Relaxed surfaces of LaBa2O3C10 (Pmmn)

Miller indices refer to the conventional cell with roughly a = 12.4 Å, b = 4.3 Å, c = 8.7 Å. A slab's termination, or an adsorbate's site, needn't be the most stable one. Unless it was free, the lattice is the bulk crystal's, which may come from another functional.

A (001) slab (8 Ba, 40 C, 4 La and 12 O atoms), relaxed in r2SCAN with the first 29 atoms held:
64
Lattice="4.312 0 0 0 12.437 0 0 0 29.8382" pbc="T T F"
O 1.078 9.328 11.84
O 3.234 7.377 12.139
O 3.234 11.279 12.139
O 1.078 1.159 12.285
O 1.078 5.06 12.285
O 3.234 3.109 12.584
La 1.078 3.109 13.426
Ba 1.078 7.29 13.418
Ba 1.078 11.366 13.418
C 0.357 0.621 16.444
C 1.799 0.621 16.444
C 2.514 1.865 16.413
C 3.954 1.865 16.413
C 0.358 3.109 16.432
C 1.798 3.109 16.432
C 2.514 4.354 16.413
C 3.954 4.354 16.413
C 0.357 5.597 16.444
C 1.799 5.597 16.444
C 2.513 6.84 16.492
C 3.955 6.84 16.492
C 0.358 8.083 16.524
C 1.798 8.083 16.524
C 2.514 9.328 16.504
C 3.954 9.328 16.504
C 0.358 10.572 16.524
C 1.798 10.572 16.524
C 2.513 11.816 16.492
C 3.955 11.816 16.492
C 0.359 0.622 7.922
C 1.798 0.622 7.922
C 2.514 1.866 7.896
C 3.954 1.866 7.896
C 0.359 3.109 7.899
C 1.797 3.109 7.899
C 2.514 4.352 7.896
C 3.954 4.352 7.896
C 0.359 5.597 7.922
C 1.798 5.597 7.922
C 2.514 6.84 7.95
C 3.954 6.84 7.95
C 0.359 8.083 7.964
C 1.797 8.083 7.964
C 2.513 9.328 7.956
C 3.955 9.328 7.956
C 0.359 10.573 7.964
C 1.797 10.573 7.964
C 2.514 11.816 7.95
C 3.954 11.816 7.95
Ba 3.234 1.072 11.008
Ba 3.234 5.146 11.008
La 3.234 9.328 10.999
Ba 3.234 1.049 19.417
Ba 3.234 5.17 19.417
La 3.234 9.328 19.444
O 1.078 9.328 20.326
O 3.234 7.383 20.622
O 3.234 11.272 20.622
O 1.078 1.146 20.736
O 1.078 5.072 20.736
O 3.234 3.109 21.009
La 1.078 3.109 21.821
Ba 1.078 7.292 21.86
Ba 1.078 11.364 21.86

A (102) slab (12 Ba, 60 C, 6 La and 18 O atoms), relaxed in r2SCAN with the first 38 atoms held:
96
Lattice="4.312 0 0 0 26.2904 0 0 0 28.1641" pbc="T T F"
C 0.357 4.714 11.845
C 1.799 4.714 11.845
La 3.234 13.945 11.927
La 1.078 20.614 12.21
C 2.513 3.554 12.292
C 3.955 3.554 12.292
O 3.234 16.16 12.375
C 0.358 2.388 12.725
C 1.798 2.388 12.725
O 1.078 14.217 12.724
C 2.514 1.204 13.109
C 3.954 1.204 13.109
Ba 3.234 9.992 13.288
C 0.358 0.033 13.531
C 1.798 0.033 13.531
O 3.234 12.469 13.638
Ba 1.078 16.656 13.557
C 2.513 25.137 13.904
C 3.955 25.137 13.904
C 0.357 23.946 14.261
C 1.799 23.946 14.261
O 1.078 10.324 14.526
Ba 3.234 6.136 14.608
C 2.514 22.759 14.633
C 3.954 22.759 14.633
Ba 1.078 12.8 14.876
C 0.358 21.588 15.055
C 1.798 21.588 15.055
O 3.234 8.575 15.44
C 2.514 20.404 15.439
C 3.954 20.404 15.439
O 1.078 6.632 15.789
C 0.357 19.238 15.872
C 1.799 19.238 15.872
La 3.234 2.178 15.954
La 1.078 8.847 16.237
C 2.513 18.078 16.319
C 3.955 18.078 16.319
La 3.234 0.095 8.088
O 3.234 2.296 8.327
O 1.078 0.376 8.926
C 2.581 15.282 8.916
C 3.887 15.282 8.916
C 0.366 14.103 8.969
C 1.79 14.103 8.969
C 2.513 12.88 9.129
C 3.955 12.88 9.129
Ba 1.078 2.923 9.299
C 0.363 11.675 9.412
C 1.793 11.675 9.412
Ba 3.234 22.049 9.387
O 3.234 24.617 9.529
C 2.516 10.495 9.747
C 3.952 10.495 9.747
C 0.361 9.322 10.116
C 1.795 9.322 10.116
C 2.515 8.157 10.512
C 3.953 8.157 10.512
Ba 3.234 17.829 10.546
O 1.078 22.334 10.582
C 0.361 7.006 10.939
C 1.795 7.006 10.939
Ba 1.078 24.87 10.865
O 3.234 20.439 11.32
C 2.518 5.853 11.373
C 3.95 5.853 11.373
O 1.078 18.446 11.78
O 3.234 4.346 16.384
O 1.078 2.353 16.844
C 0.362 16.939 16.792
C 1.794 16.939 16.792
C 2.517 15.786 17.225
C 3.951 15.786 17.225
Ba 3.234 24.213 17.299
O 3.234 0.458 17.583
Ba 1.078 4.963 17.618
C 0.359 14.635 17.652
C 1.797 14.635 17.652
C 2.517 13.47 18.048
C 3.951 13.47 18.048
C 0.36 12.297 18.417
C 1.796 12.297 18.417
O 1.078 24.465 18.635
Ba 1.078 0.743 18.777
C 2.519 11.118 18.752
C 3.949 11.118 18.752
Ba 3.234 19.869 18.866
C 0.357 9.912 19.035
C 1.799 9.912 19.035
C 0.425 7.51 19.248
C 1.731 7.51 19.248
C 2.522 8.689 19.195
C 3.946 8.689 19.195
O 3.234 22.416 19.238
O 1.078 20.496 19.838
La 1.078 22.697 20.076

A (201) slab (12 Ba, 60 C, 6 La and 18 O atoms), relaxed in r2SCAN with the first 38 atoms held:
96
Lattice="4.312 0 0 0 21.084 0 0 0 30.9065" pbc="T T F"
Ba 1.078 11.685 12.789
C 0.358 4.779 12.921
C 1.798 4.779 12.921
C 2.514 15.379 12.964
C 3.954 15.379 12.964
Ba 3.234 8.473 13.096
O 3.234 19.879 13.835
C 2.514 4.029 13.915
C 3.954 4.029 13.915
O 1.078 9.455 13.921
C 0.358 14.661 13.98
C 1.798 14.661 13.98
Ba 1.078 20.963 14.519
La 3.234 17.807 14.737
C 0.357 3.321 14.938
C 1.799 3.321 14.938
C 2.513 13.902 14.966
C 3.955 13.902 14.966
O 1.078 18.487 15.234
O 3.234 8.545 15.672
C 0.357 13.131 15.941
C 1.799 13.131 15.941
C 2.513 2.627 15.969
C 3.955 2.627 15.969
La 1.078 9.225 16.169
Ba 3.234 6.069 16.387
C 2.514 12.371 16.926
C 3.954 12.371 16.926
C 0.358 1.919 16.992
C 1.798 1.919 16.992
O 3.234 17.578 16.985
O 1.078 7.153 17.071
Ba 1.078 18.559 17.81
C 0.358 11.653 17.943
C 1.798 11.653 17.943
C 2.514 1.169 17.985
C 3.954 1.169 17.985
Ba 3.234 15.347 18.118
Ba 3.234 1.266 7.759
O 1.078 2.244 8.397
C 0.423 19.439 8.42
C 1.733 19.439 8.42
O 3.234 12.98 8.481
Ba 1.078 14.012 8.895
C 2.521 18.478 9.126
C 3.947 18.478 9.126
C 0.423 8.254 9.517
C 1.733 8.254 9.517
La 3.234 11.028 9.685
C 0.358 17.61 10.007
C 1.798 17.61 10.007
C 2.519 7.269 10.184
C 3.949 7.269 10.184
O 1.078 11.898 10.206
O 3.234 1.753 10.268
La 1.078 2.484 10.605
C 0.359 6.344 11.002
C 1.797 6.344 11.002
C 2.518 16.822 10.964
C 3.95 16.822 10.964
Ba 3.234 20.549 11.365
C 2.52 5.51 11.926
C 3.948 5.51 11.926
O 1.078 0.631 12.045
O 3.234 10.729 11.957
C 0.363 16.09 11.955
C 1.793 16.09 11.955
O 3.234 5.317 18.861
O 1.078 16.303 18.95
C 0.364 0.438 18.981
C 1.792 0.438 18.981
C 2.519 10.943 18.952
C 3.949 10.943 18.952
Ba 1.078 6.484 19.542
C 0.362 10.211 19.942
C 1.794 10.211 19.942
C 2.515 20.688 19.905
C 3.953 20.688 19.905
La 3.234 3.465 20.301
O 1.078 4.196 20.639
O 3.234 15.134 20.701
C 0.363 19.764 20.723
C 1.793 19.764 20.723
C 2.514 9.423 20.9
C 3.954 9.423 20.9
La 1.078 16.005 21.222
C 2.579 18.779 21.39
C 3.889 18.779 21.39
C 0.365 8.555 21.78
C 1.791 8.555 21.78
Ba 3.234 13.021 22.011
O 1.078 14.053 22.425
O 3.234 3.705 22.51
C 2.579 7.594 22.486
C 3.889 7.594 22.486
Ba 1.078 4.682 23.147

A (211) slab (16 Ba, 80 C, 8 La and 24 O atoms), relaxed in r2SCAN with the first 47 atoms held:
128
Lattice="9.5424 0 0 3.8971 14.6242 0 0 0 28.7745" pbc="T T F"
C 9.249 2.714 12.036
C 9.554 4.114 12.14
La 5.05 9.968 12.129
C 10.277 6.885 12.385
C 10.628 8.27 12.508
Ba 8.183 12.138 12.496
O 4.515 2.279 12.739
C 11.278 11.063 12.726
C 11.573 12.464 12.825
C 8.256 0.648 13.009
C 8.598 2.038 13.129
Ba 3.108 4.388 13.204
O 7.172 14.304 13.233
C 9.26 4.828 13.348
C 9.625 6.208 13.479
Ba 6.234 6.648 13.623
O 6.067 11.356 13.594
C 10.287 8.998 13.699
C 10.628 10.387 13.818
C 11.208 13.197 14.002
O 4.827 8.756 14.089
C 11.503 14.597 14.101
C 8.256 2.766 14.319
Ba 5.057 13.522 14.332
C 8.608 4.151 14.443
La 4.292 1.067 14.698
C 9.33 6.922 14.688
O 4.119 6.015 14.813
C 9.636 8.321 14.792
C 10.277 11.117 15.003
C 10.556 12.52 15.096
C 7.3 0.691 15.307
O 3.275 2.998 15.286
C 7.606 2.09 15.411
La 3.101 7.945 15.401
C 8.328 4.861 15.656
C 8.68 6.247 15.78
Ba 6.234 10.114 15.767
O 2.567 0.256 16.01
C 9.33 9.039 15.997
C 9.625 10.44 16.097
C 10.205 13.249 16.281
C 6.649 0.015 16.4
Ba 1.159 2.364 16.476
O 5.223 12.28 16.505
C 7.311 2.804 16.62
C 7.676 4.184 16.75
La 8.495 5.108 8.124
C 2.804 7.466 8.267
O 8.446 10.908 8.337
C 3.654 10.953 8.314
C 3.94 12.184 8.356
O 7.716 6.967 8.527
C 0.756 0.626 8.577
C 0.976 1.876 8.669
C 1.748 4.928 8.755
La 6.864 12.082 8.852
C 2.105 6.331 8.961
C 2.679 8.634 9.144
Ba 10.186 14.093 9.063
C 3.024 10.066 9.209
O 7.049 4.3 9.408
C 3.67 13.056 9.446
C 3.99 14.46 9.548
C 0.735 2.755 9.745
Ba 5.374 6.449 9.703
C 10.653 4.178 9.831
Ba 8.34 8.953 9.905
O 5.58 1.486 9.993
C 11.234 6.853 10.228
O 8.155 13.451 10.153
C 11.563 8.206 10.339
C 12.231 10.928 10.402
C 12.554 12.353 10.518
C 9.277 0.603 10.723
O 6.672 10.916 10.722
C 9.599 2.02 10.821
Ba 3.28 0.974 10.974
C 10.235 4.791 11.077
C 10.565 6.159 11.223
La 6.29 3.103 11.326
O 6.215 8.129 11.454
C 11.271 8.954 11.464
C 11.581 10.338 11.537
C 12.206 13.124 11.712
O 5.248 5.033 11.844
C 12.5 14.539 11.81
Ba 4.136 4.725 16.984
C 8.302 6.99 16.962
O 4.163 9.172 16.958
C 8.638 8.394 17.08
O 2.476 6.668 17.247
C 9.243 11.184 17.246
C 9.586 12.561 17.339
C 6.358 0.741 17.557
C 6.632 2.125 17.684
C 7.271 4.892 17.939
Ba 12.553 11.418 17.937
C 7.565 6.32 18.019
La 5.903 13.727 18.13
C 8.207 9.186 18.23
O 2.348 3.869 18.349
C 8.508 10.616 18.33
C 9.304 13.306 18.468
C 5.719 0.04 18.563
O 1.241 1.159 18.591
C 6.156 2.754 18.895
C 6.526 4.166 18.98
La 10.297 5.285 19.058
O 3.903 13.377 19.106
C 7.133 7.107 19.155
Ba 3.61 7.874 19.167
C 7.418 8.514 19.241
C 8.057 11.521 19.463
C 8.438 12.948 19.55
C 5.069 0.632 19.682
O 11.855 9.857 19.745
Ba 8.719 0.983 19.883
C 5.316 2.059 19.857
C 6.168 5.092 19.967
C 6.402 6.322 20.069
O 9.747 3.466 20.242
C 7.005 9.443 20.219
C 7.299 10.658 20.268
C 8.099 14.177 20.288
Ba 2.497 2.423 20.363
O 10.999 6.915 20.36
Ba 10.188 9.054 21.04

A (102) slab (12 Ba, 60 C, 6 La and 18 O atoms), relaxed in r2SCAN with the first 39 atoms held:
96
Lattice="4.312 0 0 0 26.2904 0 0 0 28.6789" pbc="T T F"
La 3.234 13.945 11.927
La 1.078 20.614 12.21
C 2.513 3.554 12.292
C 3.955 3.554 12.292
O 3.234 16.16 12.375
C 0.358 2.388 12.725
C 1.798 2.388 12.725
O 1.078 14.217 12.724
C 2.514 1.204 13.109
C 3.954 1.204 13.109
Ba 3.234 9.992 13.288
C 0.358 0.033 13.531
C 1.798 0.033 13.531
O 3.234 12.469 13.638
Ba 1.078 16.656 13.557
C 2.513 25.137 13.904
C 3.955 25.137 13.904
C 0.357 23.946 14.261
C 1.799 23.946 14.261
O 1.078 10.324 14.526
Ba 3.234 6.136 14.608
C 2.514 22.759 14.633
C 3.954 22.759 14.633
Ba 1.078 12.8 14.876
C 0.358 21.588 15.055
C 1.798 21.588 15.055
O 3.234 8.575 15.44
C 2.514 20.404 15.439
C 3.954 20.404 15.439
O 1.078 6.632 15.789
C 0.357 19.238 15.872
C 1.799 19.238 15.872
La 3.234 2.178 15.954
La 1.078 8.847 16.237
C 2.513 18.078 16.319
C 3.955 18.078 16.319
O 3.234 4.393 16.402
C 0.358 16.912 16.752
C 1.798 16.912 16.752
La 3.234 0.058 8.107
O 3.234 2.255 8.351
O 1.078 0.337 8.947
Ba 1.078 2.888 9.324
C 2.586 12.884 9.299
C 3.882 12.884 9.299
Ba 3.234 22.052 9.382
C 0.368 11.734 9.542
C 1.788 11.734 9.542
O 3.234 24.589 9.571
C 2.514 10.543 9.854
C 3.954 10.543 9.854
C 0.362 9.354 10.2
C 1.794 9.354 10.2
C 2.516 8.181 10.571
C 3.952 8.181 10.571
Ba 3.234 17.866 10.586
O 1.078 22.295 10.623
Ba 1.078 24.86 10.899
C 0.362 7.02 10.98
C 1.794 7.02 10.98
O 3.234 20.367 11.327
C 2.517 5.86 11.397
C 3.951 5.86 11.397
O 1.078 18.411 11.704
C 0.362 4.714 11.859
C 1.794 4.714 11.859
O 1.078 2.375 16.791
C 2.516 15.745 17.154
C 3.952 15.745 17.154
Ba 3.234 24.364 17.305
Ba 1.078 4.894 17.602
C 0.359 14.583 17.563
C 1.797 14.583 17.563
O 3.234 0.578 17.657
C 2.516 13.408 17.944
C 3.952 13.408 17.944
C 0.359 12.234 18.317
C 1.797 12.234 18.317
C 2.518 11.062 18.701
C 3.95 11.062 18.701
O 1.078 24.606 18.68
Ba 3.234 19.984 18.776
Ba 1.078 0.934 18.856
C 0.36 9.893 19.098
C 1.797 9.893 19.098
O 3.234 22.537 19.22
C 2.519 8.719 19.474
C 3.949 8.719 19.474
O 1.078 20.603 19.766
C 0.358 7.543 19.864
C 1.798 7.543 19.864
La 1.078 22.794 20.048
C 2.524 6.37 20.25
C 3.944 6.37 20.25
C 0.432 5.242 20.579
C 1.724 5.242 20.579

A (211) slab (16 Ba, 80 C, 8 La and 24 O atoms), relaxed in r2SCAN with the first 49 atoms held:
128
Lattice="9.5424 0 0 3.8971 14.6242 0 0 0 28.6404" pbc="T T F"
C 1.961 6.137 11.895
La 6.998 11.992 11.884
C 2.683 8.909 12.14
C 3.034 10.294 12.263
Ba 10.131 14.162 12.251
O 6.464 4.303 12.494
C 3.685 13.087 12.481
C 3.979 14.487 12.58
C 10.205 2.672 12.764
C 10.546 4.062 12.884
O 5.223 1.703 12.988
Ba 5.057 6.411 12.959
C 11.208 6.852 13.103
C 11.573 8.232 13.234
O 8.016 13.38 13.349
Ba 8.183 8.672 13.378
C 12.235 11.021 13.454
C 12.577 12.411 13.573
C 9.26 0.596 13.757
O 6.775 10.78 13.844
C 9.554 1.997 13.856
Ba 3.108 0.921 14.087
C 10.205 4.789 14.074
C 10.556 6.175 14.198
C 11.278 8.946 14.443
La 6.241 3.091 14.453
C 11.584 10.345 14.547
O 6.067 8.038 14.568
C 12.225 13.14 14.757
C 12.505 14.543 14.851
O 5.223 5.021 15.041
C 9.249 2.714 15.062
C 9.554 4.114 15.166
La 5.05 9.968 15.156
C 10.277 6.885 15.411
C 10.628 8.27 15.535
Ba 8.183 12.138 15.522
O 4.515 2.279 15.765
C 11.278 11.063 15.752
C 11.573 12.464 15.852
C 8.256 0.648 16.036
C 8.598 2.038 16.155
Ba 3.108 4.388 16.231
O 7.172 14.304 16.26
C 9.26 4.828 16.375
C 9.625 6.208 16.505
Ba 6.234 6.648 16.649
O 6.067 11.356 16.62
C 10.287 8.998 16.725
La 10.447 7.113 7.987
O 10.294 12.802 8.026
C 5.815 13.04 8.181
C 5.992 14.284 8.17
O 9.658 8.971 8.302
C 2.785 2.595 8.351
C 3.005 3.872 8.429
La 8.852 14.119 8.602
C 3.754 6.781 8.695
Ba 8.333 1.578 8.823
C 4.115 8.002 8.851
C 5.007 10.785 9.053
C 5.167 12.167 9.104
O 8.97 6.336 9.205
C 1.761 0.5 9.27
C 2.076 1.874 9.358
Ba 7.275 8.534 9.487
C 2.684 4.675 9.557
C 3.046 6.038 9.685
Ba 10.277 10.98 9.687
O 7.543 3.557 9.758
O 6.327 0.828 9.898
C 3.788 8.843 9.943
C 4.189 10.217 10.061
C 4.685 13.015 10.218
C 4.976 14.423 10.32
C 1.679 2.618 10.52
O 8.643 12.955 10.493
C 1.996 4.009 10.624
Ba 5.257 2.96 10.7
C 2.657 6.802 10.835
C 3.016 8.186 10.956
La 8.229 5.145 11.125
O 8.184 10.147 11.227
C 3.735 10.958 11.204
C 4.014 12.358 11.294
C 0.709 0.541 11.492
C 1.001 1.943 11.589
O 7.163 7.08 11.604
C 1.662 4.74 11.808
C 10.621 10.384 16.827
C 11.194 13.203 17.006
O 4.555 8.726 17.054
C 11.483 14.604 17.101
C 8.238 2.769 17.324
C 8.573 4.154 17.439
Ba 4.937 13.52 17.626
C 9.273 6.934 17.682
C 9.571 8.336 17.777
La 3.965 1.141 17.86
O 4.365 5.952 17.932
C 10.22 11.13 17.981
C 10.508 12.531 18.068
C 7.218 0.722 18.267
C 7.528 2.119 18.374
O 3.438 3.237 18.459
C 8.191 4.872 18.618
La 2.879 7.537 18.572
O 1.896 0.965 18.688
C 8.561 6.25 18.717
C 9.166 9.097 18.923
Ba 5.735 10.044 18.911
C 9.465 10.476 19.015
C 10.078 13.294 19.205
C 6.489 0.038 19.299
C 7.107 2.948 19.511
O 4.338 11.973 19.488
Ba 1.243 3.218 19.576
C 7.413 4.297 19.643
O 2.216 5.661 19.76
C 8.19 7.116 19.751
C 8.426 8.347 19.865
O 3.617 8.984 20.044
Ba 4.51 4.775 20.069
C 9.044 11.32 20.07
C 9.342 12.557 20.163
C 6.07 0.911 20.328
C 6.28 2.146 20.373
Ba 12.255 11.08 20.795

A (011) slab (12 Ba, 60 C, 6 La and 18 O atoms), relaxed in r2SCAN with the first 35 atoms held:
96
Lattice="9.5424 0 0 0 12.437 0 0 0 27.1392" pbc="T T F"
O 6.775 3.109 11.546
O 7.172 7.377 11.747
O 7.172 11.279 11.747
Ba 8.183 1.071 12.259
Ba 8.183 5.147 12.259
C 1.961 8.083 12.331
La 8.189 9.328 12.262
C 1.961 10.572 12.331
C 2.031 0.621 12.368
C 2.042 3.109 12.373
C 2.031 5.597 12.368
C 1.736 1.865 13.02
C 1.736 4.354 13.02
C 1.666 6.84 12.983
C 1.655 9.328 12.978
C 1.666 11.816 12.983
La 5.05 3.109 13.089
Ba 5.057 7.29 13.092
Ba 5.057 11.366 13.092
O 6.067 1.159 13.604
O 6.067 5.06 13.604
O 6.464 9.328 13.805
C 1.086 1.865 14.304
C 1.086 4.354 14.304
C 1.014 6.84 14.27
C 1.004 9.328 14.264
C 1.014 11.816 14.27
C 0.734 0.621 14.928
C 0.744 3.109 14.934
C 0.734 5.597 14.928
C 0.663 8.083 14.893
C 0.663 10.572 14.893
O 4.827 3.109 15.392
O 5.223 7.377 15.593
O 5.223 11.279 15.593
O 0.27 7.385 7.853
O 0.27 11.271 7.853
Ba 1.111 0.912 8.356
Ba 1.111 5.306 8.356
La 0.985 9.328 8.593
C 4.498 3.109 8.835
C 4.669 0.623 8.981
C 4.669 5.595 8.981
Ba 7.337 7.223 9.05
C 4.637 8.085 8.955
C 4.637 10.571 8.955
Ba 7.337 11.432 9.05
La 7.022 3.109 9.291
C 4.059 1.866 9.403
C 4.059 4.352 9.403
C 4.099 6.837 9.442
C 4.084 9.328 9.422
C 4.099 11.819 9.442
O 8.521 1.377 9.478
O 8.521 4.842 9.478
O 8.778 9.328 9.947
C 3.153 1.864 10.547
C 3.153 4.355 10.547
C 3.101 6.839 10.516
C 3.12 9.328 10.531
C 3.101 11.816 10.516
C 2.739 0.621 11.129
C 2.749 3.109 11.129
C 2.739 5.597 11.129
C 2.687 8.083 11.096
C 2.687 10.572 11.096
C 0.082 0.621 16.199
Ba 6.158 1.042 16.242
C 0.104 3.109 16.204
Ba 6.158 5.176 16.242
C 0.082 5.598 16.199
C 0.039 8.084 16.177
La 6.078 9.328 16.227
C 0.039 10.571 16.177
C 9.354 1.863 16.849
C 9.354 4.355 16.849
C 9.263 6.84 16.812
C 9.253 9.328 16.796
C 9.263 11.816 16.812
La 3.136 3.109 16.926
Ba 3.128 7.242 17.314
Ba 3.128 11.413 17.314
O 3.991 1.24 17.523
O 3.991 4.979 17.523
O 4.208 9.328 17.548
C 8.405 9.328 17.989
C 8.49 6.845 18.055
C 8.49 11.81 18.055
C 8.772 1.819 18.164
C 8.772 4.4 18.164
C 7.973 8.073 18.478
C 7.973 10.583 18.478
C 8.305 0.642 18.695
C 8.305 5.576 18.695
C 8.657 3.109 18.949
O 8.502 3.109 20.146

A (111) slab (12 Ba, 60 C, 6 La and 18 O atoms), relaxed in r2SCAN with the first 32 atoms held:
96
Lattice="9.5424 0 0 1.9485 13.0183 0 0 0 26.3867" pbc="T T F"
O 4.827 0.463 11.575
C 1.014 4.358 11.604
C 2.031 10.861 11.625
Ba 8.183 11.323 11.654
Ba 5.057 9.03 11.817
C 1.666 9.492 11.846
C 0.734 2.977 11.866
O 6.464 6.873 11.896
C 10.546 6.737 12.334
C 0.093 0.218 12.365
C 10.205 5.362 12.568
C 11.278 11.856 12.616
Ba 6.234 2.199 12.858
La 3.101 0.007 13.049
O 5.223 4.481 13.028
O 6.067 11.009 12.965
C 9.625 2.597 13.095
C 10.556 9.112 13.075
C 10.205 7.74 13.303
C 9.33 1.216 13.351
C 9.554 4.982 13.794
C 10.628 11.477 13.842
O 4.119 1.718 14.118
C 9.26 3.602 14.05
La 6.241 6.192 14.097
C 10.277 10.105 14.071
O 5.223 8.208 14.181
Ba 3.108 4 14.287
C 9.554 7.361 14.53
C 8.68 0.837 14.578
C 9.249 5.98 14.781
C 10.287 12.48 14.812
O 7.28 1.356 7.914
Ba 10.214 12.269 7.863
Ba 6.951 10.009 8.096
C 4.118 11.901 8.23
C 3.119 5.406 8.255
O 8.736 8.546 8.345
C 3.727 10.727 8.398
C 2.899 4.203 8.456
C 3.196 7.903 8.764
C 2.425 1.334 8.875
Ba 8.4 3.384 8.852
C 2.828 6.578 8.993
C 1.949 0.034 9.054
O 8.208 12.023 9.15
La 5.366 1.131 9.26
O 7.524 5.568 9.312
C 2.994 10.216 9.484
C 2.193 3.681 9.56
C 2.692 8.838 9.683
C 1.919 2.293 9.784
C 2.059 6.12 10.176
La 8.312 7.463 10.156
C 3.078 12.622 10.203
O 6.443 2.768 10.374
C 1.752 4.734 10.431
O 7.049 9.435 10.448
C 2.691 11.25 10.417
Ba 5.383 5.131 10.489
C 1.125 1.961 10.934
C 1.977 8.486 10.875
C 1.68 7.114 11.13
C 0.761 0.598 11.159
C 8.598 3.226 15.259
C 9.593 9.731 15.27
O 4.57 12.398 15.287
C 8.29 1.855 15.512
C 9.239 8.369 15.495
Ba 5.991 10.154 15.453
O 4.564 5.636 15.688
C 8.587 5.597 15.988
Ba 3.032 7.779 15.986
C 9.555 12.108 15.989
C 8.217 4.225 16.208
C 9.239 10.721 16.237
Ba 4.02 1.076 16.708
C 7.503 1.525 16.671
C 8.543 8.014 16.696
O 3.807 9.974 16.762
La 2.943 11.92 16.757
C 7.23 0.134 16.896
O 2.918 3.31 16.917
C 8.238 6.64 16.896
C 7.422 3.797 17.365
C 8.489 10.261 17.432
C 6.978 2.486 17.568
C 8.117 8.942 17.662
La 4.31 4.94 17.801
O 1.709 0.654 17.897
C 7.534 6.117 17.984
O 2.866 6.352 17.996
C 8.472 12.637 18.004
Ba 0.876 2.84 18.134
C 7.173 4.942 18.205
C 8.207 11.437 18.171

A (110) slab (12 Ba, 60 C, 6 La and 18 O atoms), relaxed in r2SCAN with the first 34 atoms held:
96
Lattice="8.5125 0 0 0 13.1634 0 0 0 28.0224" pbc="T T F"
O 0.372 6.341 11.974
O 8.141 12.923 11.974
C 4.201 4.929 12.246
C 4.312 11.511 12.246
C 4.232 3.52 12.515
C 4.28 10.102 12.515
Ba 1.206 1.685 12.642
Ba 7.306 8.267 12.642
C 4.312 0.7 13.062
C 4.201 7.281 13.062
C 4.22 5.871 13.331
C 4.292 12.453 13.331
O 0.073 3.792 13.372
O 8.44 10.373 13.372
C 4.232 3.048 13.878
C 4.28 9.63 13.878
La 1.214 5.635 14.011
La 7.299 12.217 14.011
C 4.28 1.64 14.145
C 4.232 8.222 14.145
O 8.44 0.896 14.65
C 4.22 5.399 14.692
O 0.073 7.478 14.65
C 4.292 11.981 14.692
C 4.201 3.988 14.961
C 4.312 10.57 14.961
Ba 7.306 3.003 15.381
Ba 1.206 9.585 15.381
C 4.28 1.168 15.508
C 4.232 7.749 15.508
C 4.201 6.34 15.776
C 4.312 12.922 15.776
O 0.372 4.929 16.048
O 8.141 11.51 16.048
O 0.392 7.953 7.803
Ba 7.314 9.648 8.165
Ba 1.582 3.15 8.264
C 4.385 6.263 8.396
C 4.378 12.849 8.371
C 4.315 5.039 8.583
C 4.437 11.63 8.597
C 4.262 2.157 8.967
C 4.484 8.74 8.975
O 8.258 11.922 9.106
O 0.682 5.033 9.212
C 4.3 0.793 9.26
C 4.389 7.379 9.266
La 1.2 7.223 9.561
C 4.274 4.433 9.856
C 4.394 11.011 9.858
La 7.31 0.408 9.95
O 0.208 2.144 10.15
C 4.279 3.021 10.084
C 4.376 9.6 10.086
O 8.331 8.962 10.43
C 4.312 0.24 10.631
C 4.273 6.822 10.633
C 4.238 5.408 10.901
C 4.344 11.988 10.899
Ba 7.626 4.444 10.984
Ba 1.064 10.934 11.083
C 4.285 2.573 11.446
C 4.27 9.153 11.445
C 4.312 1.17 11.714
C 4.228 7.752 11.714
C 4.2 3.518 16.308
C 4.285 10.1 16.308
C 4.227 2.115 16.576
C 4.243 8.699 16.577
Ba 7.448 6.917 16.939
Ba 0.886 0.244 17.039
C 4.169 5.863 17.123
C 4.275 12.443 17.121
C 4.2 4.448 17.392
C 4.24 11.03 17.389
O 0.181 8.889 17.592
C 4.233 1.667 17.938
O 8.305 2.544 17.873
C 4.136 8.252 17.936
La 1.202 4.28 18.072
C 4.239 0.255 18.166
C 4.119 6.841 18.164
La 7.313 10.629 18.462
C 4.212 3.895 18.762
C 4.124 10.473 18.757
O 7.83 12.818 18.81
O 0.255 5.929 18.917
C 4.028 9.111 19.047
C 4.251 2.532 19.055
C 4.075 6.221 19.425
C 4.198 12.812 19.439
C 4.128 11.588 19.626
C 4.135 5.002 19.651
Ba 6.931 1.538 19.758
Ba 1.199 8.204 19.858
O 8.12 9.899 20.219
